Relaxed structures: Im-3m Fe(100) on Pm-3m KZnF3(100)

2 cells of Fe(100) on 1 of KZnF3(100), with [011] along [010]; the film is strained by −0.1% and −0.1% in the plane and +0.1% along its normal. The learned potential PET-MAD placed the film on the substrate, for up to three pairs of terminations. DFT then relaxed up to 6 Å on each side of the interface, with the rest of the substrate held and the rest of the film rigid, and the same atoms of each slab alone.

The interface (F15Fe18K5Zn5), relaxed in r2SCAN+rVV10:
43
Lattice="4.0344 0 0 0 4.0344 0 0 0 44.8" pbc="T T F"
F 2.012 2.016 6.713
K 4.032 4.032 6.882
F 2.014 0 8.75
Zn 2.014 2.017 8.707
F 4.032 2.014 8.75
F 2.016 2.016 10.736
K 4.033 4.03 10.772
F 2.017 0 12.752
F 0 2.017 12.752
Zn 2.017 2.017 12.752
K 0 0 14.769
F 2.017 2.017 14.769
F 2.017 0 16.786
F 0 2.017 16.786
Zn 2.017 2.017 16.786
K 0 0 18.803
F 2.017 2.017 18.803
F 2.019 0 20.797
F 0.001 2.018 20.797
Zn 2.018 2.018 20.814
K 0.002 0.001 22.719
F 2.019 2.018 22.825
F 2.02 0.001 24.603
F 0.003 2.019 24.603
Zn 2.02 2.018 24.891
Fe 2.022 0.001 26.726
Fe 0.002 2.024 26.726
Fe 2.02 2.023 28.049
Fe 0.002 0.004 28.102
Fe 2.02 0.006 29.523
Fe 0.003 2.023 29.523
Fe 0.003 0.006 30.962
Fe 2.02 2.023 30.966
Fe 2.02 0.006 32.39
Fe 0.003 2.023 32.39
Fe 0.003 0.006 33.819
Fe 2.02 2.023 33.819
Fe 2.02 0.006 35.248
Fe 0.003 2.023 35.248
Fe 0.003 0.006 36.676
Fe 2.02 2.023 36.676
Fe 2.02 0.006 38.105
Fe 0.003 2.023 38.105

The strained slab of Im-3m Fe(100) alone (Fe18), relaxed in r2SCAN+rVV10:
18
Lattice="4.0344 0 0 0 4.0344 0 0 0 25.6" pbc="T T F"
Fe 2.02 0.008 7.107
Fe 0.002 2.026 7.107
Fe 0.002 0.009 8.486
Fe 2.019 2.026 8.486
Fe 2.019 0.009 9.925
Fe 0.002 2.026 9.925
Fe 0.002 0.009 11.377
Fe 2.019 2.026 11.377
Fe 2.019 0.009 12.8
Fe 0.002 2.026 12.8
Fe 0.002 0.009 14.229
Fe 2.019 2.026 14.229
Fe 2.019 0.009 15.657
Fe 0.002 2.026 15.657
Fe 0.002 0.009 17.086
Fe 2.019 2.026 17.086
Fe 2.019 0.009 18.515
Fe 0.002 2.026 18.515
